Relaxed structures: Fm-3m Na2Se(111) on P-3m1 BaMg2Bi2(0001)

7 cells of Na2Se(111) on 7 of BaMg2Bi2(0001), with [1-32] along [5-4-10]; the film is strained by +2.1% and +2.1% in the plane and −1.1% along its normal. The learned potential PET-MAD placed the film on the substrate, for up to three pairs of terminations. DFT then relaxed up to 6 Å on each side of the interface, with the rest of the substrate held and the rest of the film rigid, and the same atoms of each slab alone.

The interface (21 Ba, 42 Bi, 42 Mg, 70 Na and 35 Se atoms), relaxed in r2SCAN+rVV10:
210
Lattice="-2.4302 12.6279 0 -9.721 -8.4186 0 0 0 56" pbc="T T F"
Mg -9.724 -2.804 7.184
Mg -4.864 -2.804 7.184
Mg -7.294 1.406 7.184
Mg -2.433 1.406 7.184
Mg -9.724 5.615 7.184
Mg -4.864 5.615 7.184
Mg -2.433 9.824 7.184
Bi -9.722 -5.611 7.736
Bi -7.291 -1.402 7.736
Bi -2.431 -1.402 7.736
Bi -9.722 2.807 7.736
Bi -4.861 2.807 7.736
Bi -7.291 7.017 7.736
Bi -2.431 7.017 7.736
Ba -9.718 -8.415 10.037
Ba -7.288 -4.205 10.037
Ba -9.718 0.004 10.037
Ba -4.858 0.004 10.037
Ba -7.288 4.213 10.037
Ba -2.428 4.213 10.037
Ba -4.858 8.422 10.037
Bi -9.721 -2.806 12.24
Bi -4.861 -2.806 12.24
Bi -7.291 1.403 12.24
Bi -2.43 1.403 12.24
Bi -9.721 5.612 12.24
Bi -4.861 5.612 12.24
Bi -2.43 9.822 12.24
Mg -9.721 -5.612 13.171
Mg -7.291 -1.403 13.171
Mg -2.43 -1.403 13.171
Mg -9.721 2.806 13.171
Mg -4.861 2.806 13.171
Mg -7.291 7.016 13.171
Mg -2.43 7.016 13.171
Mg -9.721 -2.806 15.186
Mg -4.861 -2.806 15.186
Mg -7.291 1.403 15.186
Mg -2.43 1.403 15.186
Mg -9.721 5.612 15.186
Mg -4.861 5.612 15.186
Mg -2.43 9.822 15.186
Bi -9.721 -5.612 16.118
Bi -7.291 -1.403 16.118
Bi -2.43 -1.403 16.118
Bi -9.721 2.806 16.118
Bi -4.861 2.806 16.118
Bi -7.291 7.016 16.118
Bi -2.43 7.016 16.118
Ba -7.291 -4.209 18.303
Ba -9.721 0 18.303
Ba -4.861 0 18.303
Ba 0 0 18.303
Ba -7.291 4.209 18.303
Ba -2.43 4.209 18.303
Ba -4.861 8.419 18.303
Bi -9.721 -2.806 20.488
Bi -4.861 -2.806 20.488
Bi -7.291 1.403 20.488
Bi -2.43 1.403 20.488
Bi -9.721 5.612 20.488
Bi -4.861 5.612 20.488
Bi -2.43 9.822 20.488
Mg -9.721 -5.612 21.42
Mg -7.291 -1.403 21.42
Mg -2.43 -1.403 21.42
Mg -9.721 2.806 21.42
Mg -4.861 2.806 21.42
Mg -7.291 7.016 21.42
Mg -2.43 7.016 21.42
Mg -9.721 -2.806 23.434
Mg -4.861 -2.806 23.434
Mg -7.291 1.403 23.434
Mg -2.43 1.403 23.434
Mg -9.721 5.612 23.434
Mg -4.861 5.612 23.434
Mg -2.43 9.822 23.434
Bi -9.721 -5.612 24.366
Bi -7.291 -1.403 24.366
Bi -2.43 -1.403 24.366
Bi -9.721 2.806 24.366
Bi -4.861 2.806 24.366
Bi -7.291 7.016 24.366
Bi -2.43 7.016 24.366
Ba -4.793 8.38 26.407
Ba -7.311 -4.138 26.526
Ba -9.728 0.012 26.484
Ba -4.834 -0.027 26.612
Ba -0.025 0.004 26.623
Ba -2.408 4.267 26.565
Ba -7.428 4.078 26.676
Bi -2.513 1.549 28.793
Bi -4.974 5.442 28.796
Bi -9.949 5.809 28.767
Bi -4.348 -2.837 28.922
Bi -9.482 -2.585 28.892
Bi -7.33 1.098 28.913
Bi -2.438 9.721 28.898
Mg -7.422 6.994 29.094
Mg -9.931 -5.339 29.681
Mg -6.833 -1.746 29.864
Mg -5.073 2.614 29.869
Mg -1.891 -1.016 29.992
Mg -4.471 8.017 30.078
Mg -9.861 0.092 30.184
Na -2.301 5.626 30.668
Na -10.067 3.384 30.759
Na -7.542 -4.72 31.531
Na -6.422 5.103 31.688
Na -2.555 1.866 31.893
Na -3.686 -2.769 32.043
Na -7.073 0.559 31.988
Se -10.467 -4.517 32.498
Se -6.351 -2.198 32.603
Se -1.757 -0.73 32.626
Se -5.236 2.595 32.62
Se -4.685 7.344 32.621
Se -9.782 0.73 32.688
Se -9.045 5.444 32.792
Na -9.111 -2.026 33.349
Na -2.807 9.454 33.299
Na -9.384 -7.077 33.46
Na -4.42 -0.115 33.607
Na -8.177 2.954 33.645
Na -3.506 4.722 33.579
Na -7.489 7.58 33.662
Na -10.504 -4.289 35.461
Na -6.154 -2.368 35.508
Na -1.562 -0.632 35.524
Na -9.876 0.601 35.547
Na -4.65 7.285 35.538
Na -5.357 2.464 35.557
Na -9.189 5.438 35.612
Se -9.534 -6.803 36.481
Se -8.839 -1.992 36.481
Se -4.326 -0.188 36.481
Se -8.145 2.818 36.481
Se -3.632 4.622 36.481
Se -7.451 7.629 36.481
Se -2.937 9.433 36.481
Na -7.798 -4.599 37.426
Na -3.284 -2.795 37.426
Na -7.103 0.212 37.426
Na -2.59 2.016 37.426
Na -10.922 3.219 37.426
Na -6.409 5.022 37.426
Na -1.896 6.826 37.426
Na -9.533 -6.804 39.384
Na -8.839 -1.994 39.384
Na -4.325 -0.19 39.384
Na -8.144 2.817 39.384
Na -3.631 4.621 39.384
Na -7.45 7.628 39.384
Na -2.937 9.431 39.384
Se -7.798 -4.598 40.329
Se -3.284 -2.794 40.329
Se -7.103 0.213 40.329
Se -2.59 2.017 40.329
Se -10.922 3.219 40.329
Se -6.409 5.023 40.329
Se -1.896 6.827 40.329
Na -6.062 -2.394 41.273
Na -1.549 -0.59 41.273
Na -9.881 0.613 41.273
Na -5.367 2.417 41.273
Na -0.854 4.221 41.273
Na -9.187 5.423 41.273
Na -4.673 7.227 41.273
Na -7.797 -4.599 43.231
Na -3.284 -2.796 43.231
Na -7.103 0.211 43.231
Na -2.59 2.015 43.231
Na -10.922 3.218 43.231
Na -6.409 5.022 43.231
Na -1.895 6.826 43.231
Se -6.062 -2.393 44.176
Se -1.549 -0.589 44.176
Se -9.881 0.614 44.176
Se -5.367 2.418 44.176
Se -0.854 4.222 44.176
Se -9.187 5.424 44.176
Se -4.673 7.228 44.176
Na -9.534 -6.81 45.122
Na -8.84 -1.999 45.122
Na -4.326 -0.195 45.122
Na -8.145 2.811 45.122
Na -3.632 4.615 45.122
Na -7.451 7.622 45.122
Na -2.938 9.426 45.122
Na -6.062 -2.384 47.06
Na -1.549 -0.58 47.06
Na -9.881 0.622 47.06
Na -5.368 2.426 47.06
Na -0.854 4.23 47.06
Na -9.187 5.433 47.06
Na -4.673 7.237 47.06
Se -9.531 -6.799 48.056
Se -8.837 -1.988 48.056
Se -4.324 -0.184 48.056
Se -8.143 2.822 48.056
Se -3.629 4.626 48.056
Se -7.448 7.633 48.056
Se -2.935 9.437 48.056
Na -7.797 -4.596 48.876
Na -3.284 -2.792 48.876
Na -7.103 0.215 48.876
Na -2.589 2.019 48.876
Na -10.921 3.222 48.876
Na -6.408 5.026 48.876
Na -1.895 6.83 48.876

The strained slab of Fm-3m Na2Se(111) alone (70 Na and 35 Se atoms), relaxed in r2SCAN+rVV10:
105
Lattice="-2.4302 12.6279 0 -9.721 -8.4186 0 0 0 30.24" pbc="T T F"
Na -7.796 -4.604 6.583
Na -3.278 -2.801 6.584
Na -7.099 0.207 6.584
Na -2.587 2.01 6.584
Na -10.922 3.212 6.584
Na -6.404 5.018 6.59
Na -1.893 6.822 6.584
Se -6.056 -2.4 7.389
Se -1.543 -0.595 7.395
Se -9.875 0.607 7.395
Se -5.361 2.412 7.394
Se -0.848 4.216 7.394
Se -9.181 5.417 7.396
Se -4.667 7.223 7.394
Na -9.533 -6.81 8.378
Na -8.837 -2 8.376
Na -4.325 -0.195 8.379
Na -8.146 2.809 8.378
Na -3.626 4.613 8.378
Na -7.45 7.625 8.376
Na -2.936 9.425 8.379
Na -6.057 -2.395 10.315
Na -1.545 -0.594 10.316
Na -9.877 0.608 10.315
Na -5.365 2.415 10.315
Na -0.854 4.219 10.315
Na -9.184 5.421 10.315
Na -4.672 7.224 10.313
Se -9.531 -6.807 11.263
Se -8.836 -1.996 11.263
Se -4.323 -0.192 11.263
Se -8.142 2.814 11.263
Se -3.629 4.618 11.263
Se -7.448 7.625 11.263
Se -2.934 9.429 11.263
Na -7.795 -4.603 12.207
Na -3.282 -2.799 12.207
Na -7.101 0.208 12.207
Na -2.587 2.012 12.207
Na -10.92 3.214 12.207
Na -6.406 5.018 12.207
Na -1.893 6.822 12.207
Na -9.53 -6.809 14.165
Na -8.836 -1.998 14.165
Na -4.323 -0.194 14.165
Na -8.142 2.813 14.165
Na -3.628 4.617 14.165
Na -7.447 7.623 14.165
Na -2.934 9.427 14.165
Se -7.795 -4.602 15.11
Se -3.282 -2.798 15.11
Se -7.101 0.209 15.11
Se -2.587 2.013 15.11
Se -10.92 3.215 15.11
Se -6.406 5.019 15.11
Se -1.893 6.823 15.11
Na -6.059 -2.398 16.054
Na -1.546 -0.594 16.054
Na -9.878 0.609 16.054
Na -5.365 2.413 16.054
Na -0.851 4.216 16.054
Na -9.184 5.419 16.054
Na -4.67 7.223 16.054
Na -7.794 -4.604 18.013
Na -3.281 -2.8 18.013
Na -7.1 0.207 18.013
Na -2.587 2.011 18.013
Na -10.919 3.213 18.013
Na -6.406 5.018 18.013
Na -1.892 6.822 18.013
Se -6.059 -2.397 18.957
Se -1.546 -0.593 18.957
Se -9.878 0.609 18.957
Se -5.365 2.413 18.957
Se -0.851 4.217 18.957
Se -9.184 5.42 18.957
Se -4.67 7.224 18.957
Na -9.531 -6.814 19.903
Na -8.837 -2.004 19.903
Na -4.324 -0.2 19.903
Na -8.143 2.807 19.903
Na -3.629 4.611 19.903
Na -7.448 7.618 19.903
Na -2.935 9.422 19.903
Na -6.059 -2.388 21.841
Na -1.546 -0.584 21.841
Na -9.878 0.618 21.841
Na -5.365 2.422 21.841
Na -0.852 4.226 21.841
Na -9.184 5.429 21.841
Na -4.671 7.233 21.841
Se -9.529 -6.803 22.837
Se -8.834 -1.992 22.837
Se -4.321 -0.189 22.837
Se -8.14 2.818 22.837
Se -3.627 4.622 22.837
Se -7.446 7.629 22.837
Se -2.932 9.433 22.837
Na -7.794 -4.6 23.657
Na -3.281 -2.796 23.657
Na -7.1 0.211 23.657
Na -2.586 2.015 23.657
Na -10.919 3.217 23.657
Na -6.405 5.021 23.657
Na -1.892 6.825 23.657
